Relaxed crystal structures

CaSi2Se2 (P-3m1), relaxed in r2SCAN+rVV10:
{"group": "P-3m1", "cell": {"a": 4.079, "c": 8.479}, "sites": [["Ca", "1a", 0, 0, 0], ["Se", "2d", "1/3", "2/3", 0.1909], ["Si", "2d", "1/3", "2/3", 0.4602]]}

LiSiSe (P-3m1), relaxed in r2SCAN+rVV10:
{"group": "P-3m1", "cell": {"a": 4.068, "c": 8.577}, "sites": [["Li", "2d", "1/3", "2/3", 0.8772], ["Se", "2d", "1/3", "2/3", 0.1911], ["Si", "2d", "1/3", "2/3", 0.458]]}

LiSeH (P-3m1), relaxed in r2SCAN+rVV10:
{"group": "P-3m1", "cell": {"a": 4.375, "c": 7.145}, "sites": [["Li", "2d", "1/3", "2/3", 0.813], ["Se", "2d", "1/3", "2/3", 0.2234], ["H", "2d", "1/3", "2/3", 0.4286]]}

SiP4Se2 (P-1), relaxed in r2SCAN+rVV10:
{"group": "P-1", "cell": {"a": 8.85, "b": 6.501, "c": 12.123, "alpha": 80.88, "beta": 93.09, "gamma": 90.09}, "sites": [["Si", "2i", 0.1421, 0.0529, 0.0597], ["Si", "2i", 0.3668, 0.5514, 0.0586], ["Se", "2i", 0.1628, 0.3663, 0.1278], ["Se", "2i", 0.3581, 0.8685, 0.1232], ["Se", "2i", 0.9177, 0.9231, 0.1281], ["Se", "2i", 0.6024, 0.4287, 0.1288], ["P", "2i", 0.9514, 0.2764, 0.4086], ["P", "2i", 0.4496, 0.2777, 0.4094], ["P", "2i", 0.9524, 0.7765, 0.4141], ["P", "2i", 0.4531, 0.7745, 0.4138], ["P", "2i", 0.7842, 1.0258, 0.4106], ["P", "2i", 0.2854, 1.0237, 0.4118], ["P", "2i", 0.7861, 0.5272, 0.4107], ["P", "2i", 0.2839, 0.5276, 0.4119]]}

SiP4SeCl2 (P21/c), relaxed in r2SCAN+rVV10:
{"group": "P2_1/a", "cell": {"a": 9.14, "b": 6.57, "c": 13.938, "beta": 94.1}, "sites": [["Si", "4e", 0.0387, 0.0673, 0.0961], ["Se", "4e", 0.1662, 0.0973, 0.9631], ["Cl", "4e", 0.9957, 0.3431, 0.1556], ["Cl", "4e", 0.1456, 0.9015, 0.2031], ["P", "4e", 0.9472, 0.0001, 0.4247], ["P", "4e", 0.9473, 0.5019, 0.4245], ["P", "4e", 0.7866, 0.2507, 0.4228], ["P", "4e", 0.7863, 0.7515, 0.4267]]}

SiP4SeCl2 (P-1), relaxed in r2SCAN+rVV10:
{"group": "P-1", "cell": {"a": 9.158, "b": 6.57, "c": 26.391, "alpha": 86.46, "beta": 94.18, "gamma": 90}, "sites": [["Si", "2i", 0.0149, 0.0344, 0.1847], ["Si", "2i", 0.5149, 0.3742, 0.1847], ["Si", "2i", 0.9335, 0.895, 0.0861], ["Si", "2i", 0.4335, 0.5624, 0.0861], ["Se", "2i", 0.1359, 0.0684, 0.1126], ["Se", "2i", 0.6359, 0.3759, 0.1126], ["Se", "2i", 0.8067, 0.8771, 0.1569], ["Se", "2i", 0.3067, 0.5453, 0.1569], ["Cl", "2i", 0.976, 0.3073, 0.2143], ["Cl", "2i", 0.476, 0.0867, 0.2143], ["Cl", "2i", 0.9796, 0.6118, 0.0638], ["Cl", "2i", 0.4796, 0.8567, 0.0638], ["Cl", "2i", 0.1244, 0.8595, 0.2417], ["Cl", "2i", 0.6244, 0.5209, 0.2417], ["Cl", "2i", 0.8216, 0.0463, 0.0255], ["Cl", "2i", 0.3215, 0.4411, 0.0255], ["P", "2i", 0.9219, 0.9107, 0.3587], ["P", "2i", 0.4215, 0.9091, 0.358], ["P", "2i", 0.9215, 0.4113, 0.3581], ["P", "2i", 0.422, 0.4092, 0.3588], ["P", "2i", 0.7608, 0.1605, 0.3582], ["P", "2i", 0.2608, 0.1598, 0.3582], ["P", "2i", 0.7613, 0.6613, 0.3593], ["P", "2i", 0.2614, 0.6584, 0.3592], ["P", "2i", 0.0278, 0.8908, 0.4385], ["P", "2i", 0.5272, 0.891, 0.4379], ["P", "2i", 0.0274, 0.3898, 0.438], ["P", "2i", 0.5278, 0.3896, 0.4386], ["P", "2i", 0.1891, 0.1403, 0.4382], ["P", "2i", 0.6891, 0.1402, 0.4382], ["P", "2i", 0.1884, 0.64, 0.4389], ["P", "2i", 0.6884, 0.6404, 0.439]]}

SiP6SeCl2 (P21/c), relaxed in r2SCAN+rVV10:
{"group": "P2_1/a", "cell": {"a": 9.089, "b": 6.58, "c": 31.737, "beta": 93.5}, "sites": [["Si", "4e", 0.0078, 0.0783, 0.154], ["Si", "4e", 0.9301, 0.9177, 0.0719], ["Se", "4e", 0.133, 0.0965, 0.0943], ["Se", "4e", 0.7993, 0.9149, 0.1304], ["Cl", "4e", 0.9675, 0.3573, 0.1789], ["Cl", "4e", 0.9771, 0.6299, 0.0529], ["Cl", "4e", 0.1151, 0.9165, 0.2013], ["Cl", "4e", 0.8206, 0.0558, 0.0216], ["P", "4e", 0.9085, 0.0007, 0.2985], ["P", "4e", 0.9081, 0.5011, 0.298], ["P", "4e", 0.7464, 0.2504, 0.2981], ["P", "4e", 0.7468, 0.7514, 0.299], ["P", "4e", 0.0107, 0.0006, 0.3649], ["P", "4e", 0.0102, 0.4994, 0.3644], ["P", "4e", 0.1731, 0.25, 0.3646], ["P", "4e", 0.1723, 0.7498, 0.3652], ["P", "4e", 0.9491, 0.25, 0.4668], ["P", "4e", 0.949, 0.7499, 0.4667], ["P", "4e", 0.7867, 0.0001, 0.4667], ["P", "4e", 0.7867, 0.4999, 0.4668]]}

Ge2SiH2SeCl2 (P21/c), relaxed in r2SCAN+rVV10:
{"group": "P2_1/a", "cell": {"a": 6.994, "b": 8.014, "c": 14.038, "beta": 109.99}, "sites": [["Si", "4e", 0.1026, 0.0337, 0.106], ["Se", "4e", 0.2156, 0.0661, 0.9739], ["Cl", "4e", 0.1031, 0.2513, 0.1824], ["Cl", "4e", 0.2779, 0.8739, 0.2139], ["Ge", "4e", 0.5735, 0.1289, 0.4821], ["Ge", "4e", 0.5563, 0.6198, 0.4634], ["H", "4e", 0.5029, 0.1462, 0.3661], ["H", "4e", 0.468, 0.5996, 0.3475]]}

Ge4Si3H2Se3Cl6 (P21/c), relaxed in r2SCAN+rVV10:
{"group": "P2_1/a", "cell": {"a": 6.999, "b": 7.997, "c": 32.777, "beta": 97.74}, "sites": [["Si", "4e", 0.0605, 0.0417, 0.0425], ["Si", "4e", 0.0721, 0.036, 0.2916], ["Si", "4e", 0.9551, 0.9619, 0.206], ["Se", "4e", 0.2217, 0.0698, 0.9874], ["Se", "4e", 0.2378, 0.068, 0.2373], ["Se", "4e", 0.7872, 0.9357, 0.2601], ["Cl", "4e", 0.023, 0.265, 0.0709], ["Cl", "4e", 0.1987, 0.8942, 0.088], ["Cl", "4e", 0.0421, 0.2548, 0.3224], ["Cl", "4e", -0.0097, 0.7386, 0.1774], ["Cl", "4e", 0.202, 0.8756, 0.3353], ["Cl", "4e", 0.823, 0.1124, 0.1605], ["Ge", "4e", 0.384, 0.1292, 0.4399], ["Ge", "4e", 0.3753, 0.6195, 0.4377], ["Ge", "4e", 0.2248, 0.8753, 0.4595], ["Ge", "4e", 0.2292, 0.374, 0.4654], ["H", "4e", 0.3626, 0.1435, 0.3927], ["H", "4e", 0.3368, 0.6028, 0.3903]]}

Ge3Si4H2Se3Cl6 (P21/c), relaxed in r2SCAN+rVV10:
{"group": "P2_1/a", "cell": {"a": 6.956, "b": 7.94, "c": 33.028, "beta": 97.74}, "sites": [["Si", "4e", 0.0597, 0.0403, 0.0425], ["Si", "4e", 0.0716, 0.0356, 0.2924], ["Si", "4e", 0.9558, 0.9631, 0.2071], ["Se", "4e", 0.2243, 0.069, 0.9881], ["Se", "4e", 0.24, 0.0682, 0.2388], ["Se", "4e", 0.7856, 0.9353, 0.2605], ["Cl", "4e", 0.0237, 0.2647, 0.0711], ["Cl", "4e", 0.1949, 0.8895, 0.0876], ["Cl", "4e", 0.0407, 0.2555, 0.3232], ["Cl", "4e", 0.9903, 0.7391, 0.1781], ["Cl", "4e", 0.201, 0.874, 0.3359], ["Cl", "4e", 0.8255, 0.1166, 0.162], ["Si", "4e", 0.3825, 0.1297, 0.4409], ["Ge", "4e", 0.3756, 0.6184, 0.4384], ["Ge", "4e", 0.2277, 0.8778, 0.4602], ["Ge", "4e", 0.2246, 0.3707, 0.4653], ["H", "4e", 0.3596, 0.1423, 0.3955], ["H", "4e", 0.3395, 0.6031, 0.3913]]}
